Relaxed structures from a DFT study of Cl at the coincidence interface of Rh(111) with N-terminated wurtzite AlN(000-1)

They can include metastable forms and reference structures, such as a clean host or a free molecule. Learned potentials proposed many of the starting structures, and made any amorphous part.

A slab (Al36ClN36Rh84, net moment 2.2 μB), relaxed in r2SCAN with the first 30 atoms held:
157
Lattice="8.0621 4.6547 0 -8.0621 4.6547 0 0 0 36.51" pbc="T T F"
N -0.891 1.541 13.892
N -3.589 3.099 13.892
N 1.785 3.099 13.892
N -6.266 4.657 13.892
N -0.891 4.657 13.892
N 4.484 4.657 13.892
N -3.578 6.196 13.892
N 1.796 6.196 13.892
N -0.902 7.754 13.892
Al -2.676 1.566 14.522
Al 2.699 1.566 14.522
Al -0.02 3.099 14.522
Al 5.354 3.098 14.522
Al -2.675 4.632 14.522
Al 2.699 4.632 14.522
Al 0.012 6.221 14.522
Al 2.667 7.753 14.522
Al 0.012 9.287 14.522
Rh -0.451 0.773 16.915
Rh -4.474 3.101 16.915
Rh -1.79 3.099 16.866
Rh 0.9 3.101 16.915
Rh 3.584 3.099 16.866
Rh -5.821 5.422 16.915
Rh -3.138 5.429 16.915
Rh -0.447 5.422 16.915
Rh 2.237 5.428 16.915
Rh 4.928 5.422 16.915
Rh -1.787 7.756 16.915
Rh 0.897 7.754 16.866
Cl -5.373 6.201 4.709
N -0.001 3.101 6.51
N -5.373 6.203 6.495
N -2.683 7.754 6.511
N 2.688 7.752 6.511
N 2.691 4.646 6.664
N -8.057 4.655 6.664
N -2.692 4.651 6.664
N 0.003 6.202 6.669
N 5.375 6.201 6.664
Al -0.86 1.614 6.998
Al -3.657 3.096 6.999
Al 1.715 3.102 6.998
Al -6.231 4.583 6.999
Al -0.86 4.587 7.003
Al 4.52 4.586 6.997
Al -3.541 6.269 6.998
Al 1.832 6.263 7.002
Al -0.966 7.755 7.002
N -0.901 1.535 8.941
N -3.569 3.1 8.942
N 1.81 3.088 8.927
N -6.269 4.672 8.928
N -0.902 4.663 8.945
N 4.473 4.662 8.942
N -3.6 6.192 8.928
N 1.786 6.189 8.945
N -0.88 7.754 8.944
Al 0.003 3.099 9.464
Al 2.688 4.646 9.499
Al -8.056 4.651 9.499
Al -2.689 4.653 9.499
Al -5.373 6.203 9.519
Al 0.001 6.202 9.504
Al 5.376 6.203 9.502
Al -2.687 7.752 9.463
Al 2.688 7.756 9.464
N 0.001 3.099 11.395
N 2.688 4.647 11.413
N -2.687 4.651 11.413
N -5.373 6.203 11.421
N 0.002 6.203 11.416
N 5.377 6.203 11.415
N -2.688 7.753 11.395
N 2.686 7.755 11.395
N 0.004 9.305 11.413
Al -0.892 1.547 11.973
Al -3.587 3.1 11.973
Al 1.786 3.1 11.978
Al -6.267 4.649 11.978
Al -0.893 4.651 11.973
Al 4.482 4.65 11.973
Al -3.578 6.202 11.978
Al 1.795 6.202 11.973
Al -0.899 7.754 11.973
Rh -3.124 2.305 19.093
Rh -0.442 2.34 19.093
Rh 2.25 2.305 19.093
Rh -7.188 4.647 19.093
Rh -4.48 4.649 19.105
Rh -1.813 4.646 19.093
Rh 0.894 4.649 19.105
Rh 3.562 4.646 19.093
Rh 6.269 4.649 19.105
Rh -3.129 6.995 19.093
Rh -0.437 6.96 19.093
Rh 2.245 6.995 19.093
Rh -1.786 1.545 21.281
Rh 0.893 1.546 21.276
Rh -5.83 3.879 21.281
Rh -3.141 3.865 21.281
Rh -0.455 3.879 21.281
Rh 2.234 3.865 21.281
Rh 4.92 3.879 21.281
Rh -4.474 6.2 21.281
Rh -1.795 6.2 21.276
Rh 0.901 6.2 21.281
Rh 3.58 6.2 21.276
Rh -0.454 8.52 21.281
Rh -0.451 0.77 23.478
Rh -4.482 3.096 23.478
Rh -1.795 3.096 23.478
Rh 0.893 3.096 23.478
Rh 3.58 3.096 23.478
Rh -5.827 5.424 23.478
Rh -3.138 5.424 23.478
Rh -0.452 5.424 23.478
Rh 2.236 5.424 23.478
Rh 4.922 5.424 23.478
Rh -1.794 7.751 23.478
Rh 0.893 7.751 23.478
Rh -3.139 2.321 25.683
Rh -0.451 2.32 25.682
Rh 2.236 2.321 25.683
Rh -7.169 4.648 25.683
Rh -4.482 4.648 25.683
Rh -1.794 4.648 25.683
Rh 0.893 4.648 25.683
Rh 3.581 4.648 25.683
Rh 6.267 4.648 25.683
Rh -3.138 6.975 25.682
Rh -0.451 6.976 25.683
Rh 2.236 6.975 25.682
Rh -1.795 1.545 27.862
Rh 0.892 1.545 27.862
Rh -5.826 3.872 27.862
Rh -3.138 3.873 27.862
Rh -0.451 3.872 27.862
Rh 2.236 3.873 27.862
Rh 4.924 3.872 27.862
Rh -4.483 6.199 27.862
Rh -1.795 6.199 27.862
Rh 0.892 6.2 27.862
Rh 3.58 6.199 27.862
Rh -0.451 8.527 27.862
Rh -0.454 0.767 30.015
Rh -4.485 3.095 30.015
Rh -1.798 3.095 30.015
Rh 0.89 3.095 30.015
Rh 3.577 3.095 30.015
Rh -5.829 5.422 30.015
Rh -3.141 5.422 30.015
Rh -0.454 5.422 30.015
Rh 2.234 5.422 30.015
Rh 4.921 5.422 30.015
Rh -1.798 7.749 30.015
Rh 0.89 7.749 30.015

A slab (Al36ClN36Rh84, net moment 6 μB), relaxed in r2SCAN with the first 30 atoms held:
157
Lattice="8.0621 4.6547 0 -8.0621 4.6547 0 0 0 36.51" pbc="T T F"
N -0.891 1.541 13.892
N -3.589 3.099 13.892
N 1.785 3.099 13.892
N -6.266 4.657 13.892
N -0.891 4.657 13.892
N 4.484 4.657 13.892
N -3.578 6.196 13.892
N 1.796 6.196 13.892
N -0.902 7.754 13.892
Al -2.676 1.566 14.522
Al 2.699 1.566 14.522
Al -0.02 3.099 14.522
Al 5.354 3.098 14.522
Al -2.675 4.632 14.522
Al 2.699 4.632 14.522
Al 0.012 6.221 14.522
Al 2.667 7.753 14.522
Al 0.012 9.287 14.522
Rh -0.451 0.773 16.915
Rh -4.474 3.101 16.915
Rh -1.79 3.099 16.866
Rh 0.9 3.101 16.915
Rh 3.584 3.099 16.866
Rh -5.821 5.422 16.915
Rh -3.138 5.429 16.915
Rh -0.447 5.422 16.915
Rh 2.237 5.428 16.915
Rh 4.928 5.422 16.915
Rh -1.787 7.756 16.915
Rh 0.897 7.754 16.866
N 0.001 3.099 6.497
N -2.686 7.754 6.498
N 2.688 7.754 6.498
N -2.686 4.651 6.665
N 2.689 4.651 6.666
N -5.373 6.202 6.665
N 0.001 6.202 6.665
N 5.376 6.202 6.665
N 0.001 9.305 6.666
Al -0.857 1.613 6.997
Al -3.657 3.099 6.997
Al 1.718 3.099 6.997
Al -6.232 4.586 6.997
Al -0.857 4.586 6.997
Al 4.518 4.586 6.997
Al -3.544 6.267 6.997
Al 1.831 6.267 6.997
Al -0.97 7.754 6.997
N -0.9 1.537 8.942
N -3.571 3.099 8.942
N 1.804 3.099 8.942
N -6.275 4.661 8.942
N -0.9 4.661 8.941
N 4.475 4.661 8.942
N -3.587 6.192 8.941
N 1.787 6.192 8.942
N -0.883 7.754 8.941
Al 0.001 3.099 9.47
Al -2.686 4.65 9.5
Al 2.689 4.65 9.5
Al -5.373 6.203 9.5
Al 0.001 6.203 9.5
Al 5.376 6.203 9.5
Al -2.687 7.754 9.47
Al 2.688 7.754 9.47
Al 0.001 9.305 9.5
N 0 3.099 11.398
N -2.685 4.649 11.414
N 2.689 4.649 11.414
N -5.373 6.203 11.414
N 0.002 6.204 11.414
N 5.377 6.204 11.414
N -2.688 7.754 11.398
N 2.687 7.754 11.399
N 0.002 9.304 11.414
Al -0.892 1.547 11.974
Al -3.586 3.099 11.974
Al 1.788 3.099 11.974
Al -6.267 4.651 11.974
Al -0.892 4.651 11.974
Al 4.482 4.651 11.974
Al -3.58 6.201 11.974
Al 1.795 6.202 11.974
Al -0.899 7.754 11.974
Rh -3.124 2.305 19.091
Rh -0.441 2.34 19.094
Rh 2.25 2.305 19.093
Rh -7.187 4.646 19.092
Rh -4.481 4.648 19.106
Rh -1.813 4.646 19.093
Rh 0.894 4.649 19.103
Rh 3.562 4.646 19.093
Rh 6.27 4.648 19.106
Rh -3.13 6.995 19.091
Rh -0.437 6.961 19.094
Rh 2.245 6.995 19.093
Rh -1.787 1.546 21.281
Rh 0.893 1.548 21.279
Rh -5.827 3.877 21.284
Rh -3.141 3.865 21.279
Rh -0.455 3.879 21.279
Rh 2.234 3.865 21.279
Rh 4.92 3.879 21.279
Rh -4.473 6.2 21.281
Rh -1.794 6.2 21.275
Rh 0.901 6.199 21.281
Rh 3.58 6.2 21.274
Rh -0.455 8.518 21.283
Rh -0.45 0.769 23.478
Rh -4.483 3.097 23.476
Rh -1.792 3.095 23.479
Rh 0.894 3.093 23.476
Rh 3.578 3.094 23.479
Rh -5.827 5.422 23.478
Rh -3.141 5.422 23.478
Rh -0.452 5.426 23.478
Rh 2.237 5.427 23.478
Rh 4.925 5.421 23.478
Rh -1.792 7.751 23.476
Rh 0.893 7.751 23.479
Rh -3.144 2.324 25.67
Rh -0.456 2.321 25.687
Rh 2.241 2.321 25.687
Rh -7.169 4.647 25.68
Rh -1.794 4.647 25.681
Rh 0.893 4.641 25.67
Rh 3.581 4.647 25.681
Rh -4.479 4.651 25.687
Rh 6.264 4.651 25.687
Rh -3.133 6.977 25.67
Rh -0.45 6.971 25.687
Rh 2.235 6.97 25.687
Rh -1.779 1.534 27.892
Rh 0.892 1.542 27.856
Rh -5.828 3.872 27.856
Rh -3.137 3.866 27.854
Rh -0.448 3.875 27.854
Rh 2.232 3.875 27.854
Rh 4.922 3.866 27.853
Rh -4.499 6.189 27.892
Rh -1.8 6.2 27.853
Rh 0.892 6.218 27.892
Rh 3.585 6.199 27.854
Rh -0.45 8.527 27.856
Rh -0.497 0.791 30.048
Rh -4.455 3.076 30.003
Rh -1.799 3.107 30.011
Rh 0.889 3.128 30.003
Rh 3.577 3.107 30.012
Rh -5.787 5.445 30.047
Rh -3.13 5.415 30.012
Rh -0.465 5.415 30.012
Rh 2.244 5.413 30.011
Rh 4.909 5.415 30.012
Rh -1.829 7.73 30.003
Rh 0.89 7.699 30.048
Cl -7.171 4.645 31.88

A slab (Al36ClN36Rh84, net moment 6 μB), relaxed in r2SCAN with the first 30 atoms held:
157
Lattice="8.0621 4.6547 0 -8.0621 4.6547 0 0 0 36.51" pbc="T T F"
N -0.891 1.541 13.892
N -3.589 3.099 13.892
N 1.785 3.099 13.892
N -6.266 4.657 13.892
N -0.891 4.657 13.892
N 4.484 4.657 13.892
N -3.578 6.196 13.892
N 1.796 6.196 13.892
N -0.902 7.754 13.892
Al -2.676 1.566 14.522
Al 2.699 1.566 14.522
Al -0.02 3.099 14.522
Al 5.354 3.098 14.522
Al -2.675 4.632 14.522
Al 2.699 4.632 14.522
Al 0.012 6.221 14.522
Al 2.667 7.753 14.522
Al 0.012 9.287 14.522
Rh -0.451 0.773 16.915
Rh -4.474 3.101 16.915
Rh -1.79 3.099 16.866
Rh 0.9 3.101 16.915
Rh 3.584 3.099 16.866
Rh -5.821 5.422 16.915
Rh -3.138 5.429 16.915
Rh -0.447 5.422 16.915
Rh 2.237 5.428 16.915
Rh 4.928 5.422 16.915
Rh -1.787 7.756 16.915
Rh 0.897 7.754 16.866
N 0.001 3.099 6.498
N -2.686 7.754 6.498
N 2.688 7.754 6.498
N -2.686 4.651 6.665
N 2.688 4.651 6.666
N -5.374 6.202 6.665
N 0.001 6.202 6.665
N 5.376 6.202 6.665
N 0.001 9.305 6.665
Al -0.857 1.613 6.997
Al -3.657 3.099 6.997
Al 1.717 3.099 6.997
Al -6.232 4.586 6.997
Al -0.857 4.586 6.997
Al 4.518 4.586 6.997
Al -3.544 6.267 6.997
Al 1.83 6.267 6.997
Al -0.97 7.754 6.997
N -0.9 1.537 8.942
N -3.571 3.099 8.941
N 1.804 3.099 8.942
N -6.275 4.661 8.942
N -0.9 4.661 8.942
N 4.474 4.661 8.941
N -3.588 6.192 8.941
N 1.787 6.192 8.941
N -0.883 7.754 8.941
Al 0.001 3.099 9.47
Al -2.686 4.65 9.5
Al 2.689 4.65 9.5
Al -5.373 6.202 9.5
Al 0.001 6.203 9.5
Al 5.376 6.203 9.5
Al -2.687 7.754 9.47
Al 2.688 7.754 9.47
Al 0.001 9.305 9.5
N 0 3.099 11.398
N -2.685 4.649 11.414
N 2.689 4.649 11.414
N -5.373 6.203 11.414
N 0.002 6.204 11.414
N 5.377 6.204 11.414
N -2.688 7.754 11.398
N 2.687 7.754 11.398
N 0.002 9.304 11.414
Al -0.893 1.547 11.974
Al -3.586 3.099 11.974
Al 1.788 3.099 11.974
Al -6.267 4.651 11.974
Al -0.893 4.651 11.974
Al 4.482 4.651 11.974
Al -3.58 6.201 11.974
Al 1.795 6.202 11.974
Al -0.899 7.754 11.974
Rh -3.124 2.306 19.093
Rh -0.442 2.34 19.093
Rh 2.25 2.305 19.092
Rh -7.188 4.647 19.093
Rh -4.481 4.649 19.105
Rh -1.814 4.647 19.093
Rh 0.895 4.648 19.105
Rh 3.561 4.646 19.093
Rh 6.268 4.648 19.105
Rh -3.13 6.995 19.093
Rh -0.438 6.96 19.093
Rh 2.245 6.996 19.093
Rh -1.786 1.546 21.28
Rh 0.892 1.545 21.277
Rh -5.83 3.879 21.282
Rh -3.139 3.865 21.282
Rh -0.455 3.88 21.279
Rh 2.234 3.867 21.282
Rh 4.92 3.88 21.282
Rh -4.474 6.2 21.28
Rh -1.793 6.2 21.278
Rh 0.901 6.2 21.28
Rh 3.58 6.2 21.274
Rh -0.453 8.52 21.279
Rh -0.45 0.769 23.478
Rh -4.482 3.1 23.477
Rh -1.794 3.098 23.478
Rh 0.896 3.094 23.477
Rh 3.58 3.095 23.479
Rh -5.826 5.425 23.478
Rh -3.14 5.426 23.478
Rh -0.454 5.423 23.478
Rh 2.238 5.424 23.478
Rh 4.921 5.423 23.478
Rh -1.798 7.749 23.477
Rh 0.892 7.753 23.478
Rh -3.137 2.318 25.677
Rh -0.454 2.321 25.677
Rh 2.231 2.324 25.684
Rh -7.169 4.648 25.69
Rh -4.482 4.643 25.685
Rh -1.794 4.648 25.69
Rh 3.58 4.649 25.69
Rh 0.891 4.651 25.677
Rh 6.269 4.65 25.677
Rh -3.134 6.978 25.685
Rh -0.449 6.976 25.677
Rh 2.235 6.972 25.677
Rh -4.484 6.199 27.84
Rh -1.796 1.545 27.857
Rh 0.9 1.539 27.873
Rh -5.827 3.881 27.873
Rh -3.138 3.883 27.872
Rh -0.447 3.869 27.853
Rh 2.245 3.868 27.872
Rh 4.915 3.867 27.873
Rh -1.803 6.194 27.873
Rh 0.891 6.2 27.857
Rh 3.58 6.204 27.853
Rh -0.455 8.525 27.854
Rh -0.464 0.769 30.009
Rh -4.485 3.063 30.001
Rh -1.795 3.085 30.008
Rh 0.862 3.111 30.001
Rh -0.445 5.424 30.008
Rh 2.227 5.429 30.008
Rh 4.927 5.43 30.009
Rh 0.886 7.74 30.01
Rh -1.771 7.765 30.001
Rh 3.575 3.118 30.059
Rh -5.848 5.411 30.057
Rh -3.122 5.409 30.059
Cl -4.479 6.199 31.928

A slab (Al36ClN36Rh83, net moment 8.3 μB), relaxed in r2SCAN with the first 30 atoms held:
156
Lattice="8.0621 4.6547 0 -8.0621 4.6547 0 0 0 36.51" pbc="T T F"
N -0.891 1.541 13.892
N -3.589 3.099 13.892
N 1.785 3.099 13.892
N -6.266 4.657 13.892
N -0.891 4.657 13.892
N 4.484 4.657 13.892
N -3.578 6.196 13.892
N 1.796 6.196 13.892
N -0.902 7.754 13.892
Al -2.676 1.566 14.522
Al 2.699 1.566 14.522
Al -0.02 3.099 14.522
Al 5.354 3.098 14.522
Al -2.675 4.632 14.522
Al 2.699 4.632 14.522
Al 0.012 6.221 14.522
Al 2.667 7.753 14.522
Al 0.012 9.287 14.522
Rh -0.451 0.773 16.915
Rh -4.474 3.101 16.915
Rh -1.79 3.099 16.866
Rh 0.9 3.101 16.915
Rh 3.584 3.099 16.866
Rh -5.821 5.422 16.915
Rh -3.138 5.429 16.915
Rh -0.447 5.422 16.915
Rh 2.237 5.428 16.915
Rh 4.928 5.422 16.915
Rh -1.787 7.756 16.915
Rh 0.897 7.754 16.866
N 0.001 3.099 6.497
N -2.686 7.754 6.497
N 2.688 7.754 6.497
N -2.686 4.651 6.666
N 2.688 4.651 6.666
N -5.374 6.202 6.666
N 0.001 6.202 6.666
N 5.376 6.202 6.666
N 0.001 9.305 6.666
Al -0.857 1.613 6.997
Al -3.657 3.099 6.997
Al 1.718 3.099 6.997
Al -6.232 4.586 6.997
Al -0.857 4.586 6.997
Al 4.518 4.586 6.997
Al -3.544 6.267 6.997
Al 1.83 6.267 6.997
Al -0.97 7.754 6.997
N -0.9 1.537 8.941
N -3.571 3.099 8.941
N 1.804 3.099 8.942
N -6.275 4.661 8.941
N -0.9 4.661 8.941
N 4.474 4.661 8.941
N -3.588 6.192 8.941
N 1.787 6.192 8.941
N -0.883 7.754 8.941
Al 0.001 3.099 9.47
Al -2.686 4.65 9.5
Al 2.689 4.65 9.5
Al -5.373 6.203 9.5
Al 0.001 6.203 9.5
Al 5.376 6.203 9.5
Al -2.687 7.754 9.47
Al 2.688 7.754 9.47
Al 0.001 9.305 9.5
N 0 3.099 11.398
N -2.685 4.649 11.414
N 2.689 4.649 11.414
N -5.373 6.203 11.414
N 0.002 6.204 11.414
N 5.377 6.204 11.414
N -2.688 7.754 11.398
N 2.687 7.754 11.399
N 0.002 9.304 11.414
Al -0.893 1.547 11.974
Al -3.586 3.099 11.974
Al 1.788 3.099 11.974
Al -6.267 4.651 11.974
Al -0.892 4.651 11.974
Al 4.482 4.651 11.974
Al -3.58 6.202 11.974
Al 1.795 6.202 11.974
Al -0.899 7.754 11.974
Rh -3.124 2.305 19.093
Rh -0.441 2.341 19.094
Rh 2.252 2.307 19.091
Rh -7.187 4.648 19.093
Rh -1.812 4.647 19.095
Rh 0.896 4.649 19.104
Rh 3.562 4.646 19.091
Rh 6.269 4.649 19.106
Rh -4.479 4.65 19.105
Rh -3.129 6.996 19.092
Rh -0.436 6.96 19.094
Rh 2.247 6.995 19.094
Rh -1.785 1.546 21.279
Rh 0.892 1.545 21.278
Rh -5.828 3.88 21.279
Rh -3.14 3.867 21.281
Rh -0.454 3.879 21.282
Rh 2.236 3.866 21.279
Rh 4.922 3.879 21.28
Rh -4.471 6.201 21.28
Rh -1.791 6.2 21.277
Rh 0.903 6.203 21.282
Rh 3.582 6.204 21.278
Rh -0.453 8.521 21.28
Rh -0.454 0.771 23.486
Rh -4.482 3.101 23.487
Rh -1.792 3.096 23.475
Rh 0.897 3.097 23.475
Rh 3.579 3.099 23.483
Rh -5.825 5.43 23.474
Rh -3.136 5.428 23.477
Rh -0.445 5.421 23.482
Rh 2.239 5.424 23.474
Rh 4.92 5.422 23.474
Rh -1.795 7.751 23.476
Rh 0.896 7.752 23.476
Rh -3.129 2.323 25.674
Rh -0.448 2.324 25.689
Rh 2.238 2.321 25.688
Rh -7.165 4.643 25.675
Rh -4.482 4.647 25.673
Rh -1.8 4.651 25.677
Rh 0.887 4.653 25.674
Rh 3.584 4.651 25.688
Rh 6.271 4.653 25.673
Rh -3.138 6.977 25.686
Rh -0.454 6.983 25.676
Rh 2.237 6.974 25.689
Rh -1.794 1.54 27.852
Rh 0.907 1.562 27.872
Rh -5.818 3.876 27.852
Rh -3.144 3.869 27.852
Rh -0.437 3.873 27.866
Rh 2.261 3.86 27.871
Rh 4.896 3.854 27.888
Rh -4.48 6.236 27.887
Rh -1.796 6.203 27.856
Rh 0.898 6.19 27.865
Rh 3.574 6.182 27.873
Rh -0.45 8.535 27.852
Rh -0.45 0.758 30.003
Rh -4.473 3.102 30.004
Rh -1.8 3.099 30.01
Rh 0.902 3.068 30.032
Rh -5.822 5.398 29.981
Rh -3.144 5.418 29.979
Rh -0.484 5.443 29.994
Rh 2.265 5.43 30.032
Rh 4.951 5.433 29.981
Rh -1.794 7.761 29.978
Rh 0.889 7.754 30.01
Cl 1.952 4.037 31.905

A slab (Al36ClN36Rh84, net moment 8.2 μB), relaxed in r2SCAN with the first 30 atoms held:
157
Lattice="8.0621 4.6547 0 -8.0621 4.6547 0 0 0 36.51" pbc="T T F"
N -0.891 1.541 13.892
N -3.589 3.099 13.892
N 1.785 3.099 13.892
N -6.266 4.657 13.892
N -0.891 4.657 13.892
N 4.484 4.657 13.892
N -3.578 6.196 13.892
N 1.796 6.196 13.892
N -0.902 7.754 13.892
Al -2.676 1.566 14.522
Al 2.699 1.566 14.522
Al -0.02 3.099 14.522
Al 5.354 3.098 14.522
Al -2.675 4.632 14.522
Al 2.699 4.632 14.522
Al 0.012 6.221 14.522
Al 2.667 7.753 14.522
Al 0.012 9.287 14.522
Rh -0.451 0.773 16.915
Rh -4.474 3.101 16.915
Rh -1.79 3.099 16.866
Rh 0.9 3.101 16.915
Rh 3.584 3.099 16.866
Rh -5.821 5.422 16.915
Rh -3.138 5.429 16.915
Rh -0.447 5.422 16.915
Rh 2.237 5.428 16.915
Rh 4.928 5.422 16.915
Rh -1.787 7.756 16.915
Rh 0.897 7.754 16.866
Cl 0.002 3.099 4.709
N 0.001 3.099 6.495
N -2.687 4.653 6.512
N 2.691 4.651 6.513
N 0 9.304 6.512
N -2.684 1.552 6.664
N -5.378 6.202 6.664
N 0.003 6.198 6.663
N -2.687 7.754 6.669
N 2.688 7.754 6.663
Al -0.859 1.48 6.998
Al -3.548 3.165 6.997
Al 1.833 3.164 6.999
Al -6.344 4.648 6.997
Al -0.971 4.654 6.998
Al 4.408 4.653 7.002
Al -3.548 6.139 7.002
Al 1.832 6.14 6.997
Al -0.857 7.815 7.002
N -0.894 1.568 8.928
N -3.588 3.087 8.942
N 1.774 3.089 8.928
N -0.877 4.64 8.928
N -6.256 4.652 8.942
N 4.494 4.652 8.945
N -3.59 6.214 8.945
N 1.785 6.213 8.942
N -0.902 7.741 8.945
Al -2.682 1.549 9.499
Al 2.685 1.551 9.499
Al 0 3.099 9.519
Al -2.684 4.65 9.464
Al 2.687 4.649 9.464
Al 0 6.198 9.499
Al -2.687 7.754 9.504
Al 2.688 7.754 9.501
Al 0 9.307 9.464
N -2.683 1.549 11.413
N 2.688 1.551 11.413
N 0 3.099 11.421
N -2.684 4.649 11.395
N 2.688 4.648 11.395
N 0.001 6.201 11.413
N -2.688 7.754 11.416
N 2.687 7.754 11.415
N 0.001 9.305 11.395
Al -0.893 1.542 11.978
Al -3.583 3.101 11.973
Al 1.793 3.102 11.978
Al -6.271 4.653 11.973
Al -0.897 4.654 11.978
Al 4.479 4.653 11.973
Al -3.58 6.198 11.973
Al 1.795 6.198 11.973
Al -0.896 7.755 11.973
Rh -3.124 2.306 19.093
Rh -0.442 2.341 19.093
Rh 2.25 2.306 19.093
Rh -7.188 4.647 19.093
Rh -4.48 4.649 19.105
Rh -1.813 4.647 19.093
Rh 0.894 4.649 19.105
Rh 3.562 4.647 19.093
Rh 6.269 4.649 19.105
Rh -3.129 6.995 19.093
Rh -0.437 6.96 19.093
Rh 2.245 6.995 19.093
Rh -1.786 1.546 21.281
Rh 0.893 1.546 21.276
Rh -5.83 3.879 21.281
Rh -3.141 3.866 21.281
Rh -0.455 3.879 21.281
Rh 2.234 3.866 21.281
Rh 4.92 3.879 21.281
Rh -4.474 6.2 21.281
Rh -1.795 6.201 21.276
Rh 0.901 6.2 21.281
Rh 3.58 6.201 21.276
Rh -0.454 8.52 21.281
Rh -0.451 0.77 23.478
Rh -4.482 3.096 23.478
Rh -1.794 3.096 23.478
Rh 0.893 3.096 23.478
Rh 3.58 3.096 23.478
Rh -5.827 5.424 23.478
Rh -3.138 5.425 23.478
Rh -0.452 5.424 23.478
Rh 2.237 5.425 23.478
Rh 4.923 5.424 23.478
Rh -1.794 7.751 23.478
Rh 0.893 7.751 23.478
Rh -3.139 2.321 25.683
Rh -0.451 2.321 25.682
Rh 2.236 2.321 25.683
Rh -7.169 4.648 25.683
Rh -4.482 4.649 25.683
Rh -1.794 4.649 25.683
Rh 0.893 4.649 25.683
Rh 3.581 4.648 25.683
Rh 6.267 4.649 25.683
Rh -3.138 6.975 25.682
Rh -0.451 6.976 25.683
Rh 2.236 6.975 25.682
Rh -1.795 1.545 27.862
Rh 0.893 1.545 27.862
Rh -5.826 3.872 27.862
Rh -3.138 3.873 27.862
Rh -0.451 3.872 27.862
Rh 2.237 3.873 27.862
Rh 4.924 3.872 27.862
Rh -4.483 6.2 27.862
Rh -1.795 6.2 27.862
Rh 0.892 6.2 27.862
Rh 3.58 6.2 27.862
Rh -0.451 8.528 27.862
Rh -0.454 0.768 30.015
Rh -4.485 3.095 30.015
Rh -1.797 3.095 30.015
Rh 0.89 3.095 30.015
Rh 3.577 3.095 30.015
Rh -5.828 5.423 30.015
Rh -3.141 5.422 30.015
Rh -0.454 5.423 30.015
Rh 2.234 5.422 30.015
Rh 4.921 5.423 30.015
Rh -1.798 7.75 30.015
Rh 0.89 7.75 30.015
